Relaxed surfaces of Ni3PdSi4 (P21/m)

Miller indices refer to the conventional cell with roughly a = 5.3 Å, b = 3.3 Å, c = 11.6 Å, beta = 90.3°. A slab's termination, or an adsorbate's site, needn't be the most stable one. Unless it was free, the lattice is the bulk crystal's, which may come from another functional.

A (012) slab with H added as an adsorbate (1 H, 18 Ni, 6 Pd and 24 Si atoms), relaxed in RPBE with the first 28 atoms held:
49
Lattice="5.3468 0 0 -0.0613 13.4998 0 0 0 22.2077" pbc="T T F"
Si 4.305 1.495 6.101
Si 3.485 4.981 6.122
Si 3.482 11.473 6.077
Si 4.369 8.25 6.221
Pd -0.052 12.896 6.796
Ni 2.659 2.885 6.92
Pd 5.279 3.549 7.01
Ni 5.285 6.27 6.953
Ni 2.625 9.541 6.977
Ni 2.74 0.092 7.082
Ni 2.706 6.921 7.2
Ni 5.229 10.189 7.202
Si 1.032 1.47 7.733
Si 1.706 11.553 7.846
Si 1.679 4.96 7.863
Si 0.937 8.229 7.876
Si 3.579 3.497 8.922
Si 4.175 13.489 8.889
Si 4.328 6.776 8.955
Si 3.597 10.066 8.951
Ni 2.616 1.433 9.639
Ni -0.003 4.81 9.702
Ni 2.606 8.098 9.711
Pd -0.01 11.502 9.763
Pd 5.295 1.997 9.945
Ni 2.679 5.401 9.997
Ni 5.288 8.69 10.006
Ni 2.67 12.066 10.068
Si 1.691 3.432 10.738
Si 0.963 6.726 10.733
Si 1.113 0.01 10.823
Si 1.704 10.006 10.793
Si 3.567 1.948 11.864
Si 4.362 5.288 11.872
Si 3.585 8.532 11.854
Si 4.24 12.027 11.979
Ni 0.046 3.311 12.458
Ni 2.553 6.571 12.538
Ni 2.541 13.414 12.638
Ni 2.655 3.968 12.705
Ni 0.001 7.244 12.705
Pd -0.004 9.951 12.693
Ni 2.62 10.603 12.801
Pd 5.332 0.604 12.91
Si 1.762 2.08 13.613
Si 0.923 5.22 13.584
Si 1.782 8.497 13.586
Si 0.969 12.004 13.592
H 0.531 5.232 15.039

A (012) slab with H added as an adsorbate (1 H, 18 Ni, 6 Pd and 24 Si atoms), relaxed in RPBE with the first 28 atoms held:
49
Lattice="5.3468 0 0 -0.0613 13.4998 0 0 0 22.2077" pbc="T T F"
Si 4.305 1.495 6.101
Si 3.485 4.981 6.122
Si 3.482 11.473 6.077
Si 4.369 8.25 6.221
Pd -0.052 12.896 6.796
Ni 2.659 2.885 6.92
Pd 5.279 3.549 7.01
Ni 5.285 6.27 6.953
Ni 2.625 9.541 6.977
Ni 2.74 0.092 7.082
Ni 2.706 6.921 7.2
Ni 5.229 10.189 7.202
Si 1.032 1.47 7.733
Si 1.706 11.553 7.846
Si 1.679 4.96 7.863
Si 0.937 8.229 7.876
Si 3.579 3.497 8.922
Si 4.175 13.489 8.889
Si 4.328 6.776 8.955
Si 3.597 10.066 8.951
Ni 2.616 1.433 9.639
Ni -0.003 4.81 9.702
Ni 2.606 8.098 9.711
Pd -0.01 11.502 9.763
Pd 5.295 1.997 9.945
Ni 2.679 5.401 9.997
Ni 5.288 8.69 10.006
Ni 2.67 12.066 10.068
Si 1.109 0.008 10.819
Si 1.678 3.444 10.777
Si 0.97 6.724 10.78
Si 1.708 9.999 10.789
Si 4.358 5.253 11.767
Si 3.568 1.951 11.891
Si 3.593 8.502 11.865
Si 4.242 12.011 11.983
Ni 0.04 3.305 12.51
Ni 2.588 6.534 12.539
Ni 2.54 13.399 12.623
Pd 0.003 9.926 12.677
Ni 2.649 3.988 12.758
Ni -0.013 7.193 12.762
Ni 2.624 10.579 12.795
Pd 5.327 0.585 12.904
Si 1.756 2.053 13.622
Si 1.769 8.469 13.593
Si 0.978 11.984 13.593
Si 0.752 5.211 13.674
H 2.557 5.317 13.806

A (012) slab (18 Ni, 6 Pd and 24 Si atoms), relaxed in RPBE with the first 28 atoms held:
48
Lattice="5.3468 0 0 -0.0613 13.4998 0 0 0 22.2077" pbc="T T F"
Si 4.305 1.495 6.101
Si 3.485 4.981 6.122
Si 3.482 11.473 6.077
Si 4.369 8.25 6.221
Pd -0.052 12.896 6.796
Ni 2.659 2.885 6.92
Pd 5.279 3.549 7.01
Ni 5.285 6.27 6.953
Ni 2.625 9.541 6.977
Ni 2.74 0.092 7.082
Ni 2.706 6.921 7.2
Ni 5.229 10.189 7.202
Si 1.032 1.47 7.733
Si 1.706 11.553 7.846
Si 1.679 4.96 7.863
Si 0.937 8.229 7.876
Si 3.579 3.497 8.922
Si 4.175 13.489 8.889
Si 4.328 6.776 8.955
Si 3.597 10.066 8.951
Ni 2.616 1.433 9.639
Ni -0.003 4.81 9.702
Ni 2.606 8.098 9.711
Pd -0.01 11.502 9.763
Pd 5.295 1.997 9.945
Ni 2.679 5.401 9.997
Ni 5.288 8.69 10.006
Ni 2.67 12.066 10.068
Si 1.108 0.009 10.82
Si 1.686 3.431 10.757
Si 0.956 6.724 10.758
Si 1.705 10.005 10.788
Si 4.349 5.267 11.837
Si 3.606 8.534 11.848
Si 3.582 1.943 11.862
Si 4.253 12.025 11.971
Ni 0.056 3.304 12.507
Ni 2.577 6.572 12.504
Ni 2.545 13.402 12.624
Ni 2.658 3.958 12.728
Pd 0.007 9.944 12.697
Ni 0.001 7.227 12.757
Ni 2.627 10.612 12.79
Pd 5.337 0.599 12.915
Si 0.916 5.246 13.497
Si 1.798 2.028 13.625
Si 1.799 8.51 13.589
Si 0.977 12.001 13.602

A (012) slab with CO added as an adsorbate (1 C, 18 Ni, 1 O, 6 Pd and 24 Si atoms), relaxed in RPBE with the first 28 atoms held:
50
Lattice="5.3468 0 0 -0.0613 13.4998 0 0 0 22.2077" pbc="T T F"
Si 4.305 1.495 6.101
Si 3.485 4.981 6.122
Si 3.482 11.473 6.077
Si 4.369 8.25 6.221
Pd -0.052 12.896 6.796
Ni 2.659 2.885 6.92
Pd 5.279 3.549 7.01
Ni 5.285 6.27 6.953
Ni 2.625 9.541 6.977
Ni 2.74 0.092 7.082
Ni 2.706 6.921 7.2
Ni 5.229 10.189 7.202
Si 1.032 1.47 7.733
Si 1.706 11.553 7.846
Si 1.679 4.96 7.863
Si 0.937 8.229 7.876
Si 3.579 3.497 8.922
Si 4.175 13.489 8.889
Si 4.328 6.776 8.955
Si 3.597 10.066 8.951
Ni 2.616 1.433 9.639
Ni -0.003 4.81 9.702
Ni 2.606 8.098 9.711
Pd -0.01 11.502 9.763
Pd 5.295 1.997 9.945
Ni 2.679 5.401 9.997
Ni 5.288 8.69 10.006
Ni 2.67 12.066 10.068
Si 1.701 3.418 10.741
Si 1.118 0.012 10.835
Si 0.935 6.735 10.836
Si 1.719 10.008 10.772
Si 4.367 5.244 11.835
Si 3.651 8.501 11.8
Si 3.589 1.888 11.858
Si 4.274 12.026 11.976
Ni 0.068 3.269 12.483
Ni 2.578 6.558 12.508
Pd 0.032 9.926 12.636
Ni 2.553 13.369 12.636
Ni 2.722 3.9 12.702
Ni 2.648 10.621 12.766
Pd 0.008 0.577 12.933
Ni -0.013 7.179 13.061
Si 1.003 5.123 13.452
Si 1.901 8.557 13.557
Si 0.992 11.971 13.643
Si 1.823 1.996 13.653
C 4.84 7.234 14.808
O 4.579 7.238 15.934

A (012) slab with CO added as an adsorbate (1 C, 18 Ni, 1 O, 6 Pd and 24 Si atoms), relaxed in RPBE with the first 28 atoms held:
50
Lattice="5.3468 0 0 -0.0613 13.4998 0 0 0 22.2077" pbc="T T F"
Si 4.305 1.495 6.101
Si 3.485 4.981 6.122
Si 3.482 11.473 6.077
Si 4.369 8.25 6.221
Pd -0.052 12.896 6.796
Ni 2.659 2.885 6.92
Pd 5.279 3.549 7.01
Ni 5.285 6.27 6.953
Ni 2.625 9.541 6.977
Ni 2.74 0.092 7.082
Ni 2.706 6.921 7.2
Ni 5.229 10.189 7.202
Si 1.032 1.47 7.733
Si 1.706 11.553 7.846
Si 1.679 4.96 7.863
Si 0.937 8.229 7.876
Si 3.579 3.497 8.922
Si 4.175 13.489 8.889
Si 4.328 6.776 8.955
Si 3.597 10.066 8.951
Ni 2.616 1.433 9.639
Ni -0.003 4.81 9.702
Ni 2.606 8.098 9.711
Pd -0.01 11.502 9.763
Pd 5.295 1.997 9.945
Ni 2.679 5.401 9.997
Ni 5.288 8.69 10.006
Ni 2.67 12.066 10.068
Si 1.696 3.425 10.738
Si 0.957 6.732 10.745
Si 1.116 0.01 10.828
Si 1.708 10.006 10.789
Si 4.353 5.277 11.844
Si 3.563 1.919 11.875
Si 3.588 8.515 11.866
Si 4.241 12.008 11.981
Ni 0.032 3.292 12.473
Ni 2.569 6.561 12.533
Ni 2.541 13.388 12.641
Ni 2.679 3.94 12.703
Pd -0.001 9.929 12.687
Ni -0.001 7.21 12.756
Ni 2.62 10.588 12.801
Pd 5.329 0.58 12.916
Si 0.949 5.193 13.492
Si 1.747 2.065 13.616
Si 1.777 8.483 13.594
Si 0.972 11.982 13.606
C 0.567 5.1 15.302
O 0.307 5.078 16.432

A (012) slab with CO added as an adsorbate (1 C, 18 Ni, 1 O, 6 Pd and 24 Si atoms), relaxed in RPBE with the first 28 atoms held:
50
Lattice="5.3468 0 0 -0.0613 13.4998 0 0 0 22.2077" pbc="T T F"
Si 4.305 1.495 6.101
Si 3.485 4.981 6.122
Si 3.482 11.473 6.077
Si 4.369 8.25 6.221
Pd -0.052 12.896 6.796
Ni 2.659 2.885 6.92
Pd 5.279 3.549 7.01
Ni 5.285 6.27 6.953
Ni 2.625 9.541 6.977
Ni 2.74 0.092 7.082
Ni 2.706 6.921 7.2
Ni 5.229 10.189 7.202
Si 1.032 1.47 7.733
Si 1.706 11.553 7.846
Si 1.679 4.96 7.863
Si 0.937 8.229 7.876
Si 3.579 3.497 8.922
Si 4.175 13.489 8.889
Si 4.328 6.776 8.955
Si 3.597 10.066 8.951
Ni 2.616 1.433 9.639
Ni -0.003 4.81 9.702
Ni 2.606 8.098 9.711
Pd -0.01 11.502 9.763
Pd 5.295 1.997 9.945
Ni 2.679 5.401 9.997
Ni 5.288 8.69 10.006
Ni 2.67 12.066 10.068
Si 1.115 0.012 10.827
Si 1.689 3.432 10.754
Si 0.95 6.728 10.78
Si 1.707 10.009 10.783
Si 4.376 5.267 11.828
Si 3.605 8.542 11.838
Si 3.588 1.927 11.865
Si 4.253 12.03 11.976
Ni 0.061 3.313 12.521
Ni 2.573 6.567 12.474
Ni 2.545 13.395 12.637
Ni 2.702 3.929 12.717
Pd 0.005 9.956 12.679
Ni 5.298 7.246 12.83
Ni 2.625 10.613 12.785
Pd 5.342 0.596 12.918
Si 0.99 5.199 13.54
Si 1.809 2.017 13.625
Si 1.803 8.5 13.553
Si 0.978 11.994 13.622
C 5.289 6.381 14.673
O 4.833 6.606 15.739
